Relaxed surfaces of HgI2 (P42/nmc)

Miller indices refer to the conventional cell with roughly a = 4.3 Å, c = 12.2 Å. A slab's termination, or an adsorbate's site, needn't be the most stable one. Unless it was free, the lattice is the bulk crystal's, which may come from another functional.

A (114) slab (10 Hg and 20 I atoms), relaxed in r2SCAN+rVV10 with the first 6 atoms held:
30
Lattice="6.2229 0 0 0 17.6155 0 0 0 23.3788" pbc="T T F"
I 4.667 6.474 11.544
I 4.667 15.282 11.544
Hg 3.111 0.014 11.689
Hg 0 8.822 11.689
I 4.667 2.362 11.835
I 4.667 11.17 11.835
I 4.701 7.029 7.084
I 4.634 15.837 7.084
I 4.522 2.223 7.248
I 4.813 11.031 7.248
Hg 3.637 4.773 7.938
Hg 5.697 13.58 7.938
I 1.544 8.614 9.334
I 1.567 17.422 9.334
Hg 0.031 2.089 9.504
Hg 3.08 10.897 9.504
I 1.422 4.577 9.622
I 1.689 13.385 9.622
I 1.689 4.26 13.757
I 1.422 13.067 13.757
Hg 3.08 6.747 13.875
Hg 0.031 15.555 13.875
I 1.567 0.223 14.045
I 1.544 9.03 14.045
Hg 5.697 4.064 15.441
Hg 3.637 12.872 15.441
I 4.813 6.614 16.13
I 4.522 15.421 16.13
I 4.634 1.807 16.294
I 4.701 10.615 16.294

A (113) slab (10 Hg and 20 I atoms), relaxed in r2SCAN+rVV10 with the first 12 atoms held:
30
Lattice="6.2229 0 0 3.1115 15.5736 0 0 0 25.8636" pbc="T T F"
I 1.556 5.469 10.876
Hg 6.223 3.125 11.064
I 1.556 0.78 11.252
I 4.667 12.324 12.121
Hg 6.223 9.979 12.309
I 4.667 7.634 12.497
I 4.667 3.604 13.367
Hg 3.111 1.26 13.554
I 7.779 14.489 13.742
I 7.779 10.459 14.612
Hg 3.111 8.114 14.8
I 1.556 5.769 14.988
I 1.644 0.937 6.77
Hg 5.042 14.059 7.586
I 4.791 11.437 7.808
I 4.776 7.557 7.989
I 4.572 2.784 8.809
Hg 3.73 5.411 9.112
I 7.823 14.325 9.275
I 7.864 9.45 10.075
Hg 2.74 11.982 10.059
I 1.47 1.789 15.789
Hg 3.483 14.83 15.805
I 4.623 12.487 16.588
Hg 5.604 5.827 16.752
I 4.762 8.455 17.055
I 4.558 3.681 17.875
I 7.655 15.375 18.056
Hg 7.404 12.753 18.277
I 7.691 10.301 19.094

A (111) slab (20 Hg and 40 I atoms), relaxed in r2SCAN+rVV10 with the first 26 atoms held:
60
Lattice="12.4458 0 0 3.1115 12.8487 0 0 0 29.3742" pbc="T T F"
Hg 6.223 10.588 11.668
Hg 12.446 10.588 11.668
I 1.556 5.876 12.096
I 7.779 5.876 12.096
I 4.667 8.5 12.75
I 10.89 8.5 12.75
Hg 6.223 3.787 13.178
Hg 12.446 3.787 13.178
I 7.779 11.923 13.605
I 14.002 11.923 13.605
I 1.556 1.699 14.26
I 7.779 1.699 14.26
Hg 3.111 9.835 14.687
Hg 9.334 9.835 14.687
I 4.667 5.122 15.114
I 10.89 5.122 15.114
I 7.779 7.746 15.769
I 14.002 7.746 15.769
Hg 3.111 3.034 16.197
Hg 9.334 3.034 16.197
I 4.667 11.17 16.624
I 10.89 11.17 16.624
I 4.667 0.945 17.279
I 10.89 0.945 17.279
Hg 6.223 9.081 17.706
Hg 12.446 9.081 17.706
I 10.966 0.476 6.947
I 4.687 0.965 7.221
I 8.474 3.302 8.006
I 1.192 3.295 8.187
I 4.724 6.425 8.89
I 10.819 6.931 8.939
Hg 8.671 12.022 8.939
Hg 15.076 11.966 8.981
Hg 11.122 4.309 9.285
Hg 7.044 4.998 9.503
I 7.91 9.47 9.685
I 14.203 9.426 9.753
Hg 2.876 4.501 10.006
I 11.014 12.683 10.432
I 4.805 12.77 10.539
I 4.795 2.597 11.048
I 10.749 2.471 11.363
I 1.413 4.349 18.009
I 7.898 4.215 18.327
I 4.79 6.916 18.845
I 11.015 6.948 18.893
Hg 5.951 2.336 19.379
I 14.161 10.242 19.624
I 7.945 10.18 19.693
Hg 10.101 1.813 19.865
Hg 1.756 2.501 20.076
Hg 8.707 7.625 20.419
Hg 2.609 7.686 20.394
I 4.688 12.721 20.448
I 7.79 0.39 20.482
I 4.277 3.55 21.191
I 11.569 3.485 21.357
I 7.811 5.847 22.141
I 1.55 6.37 22.422
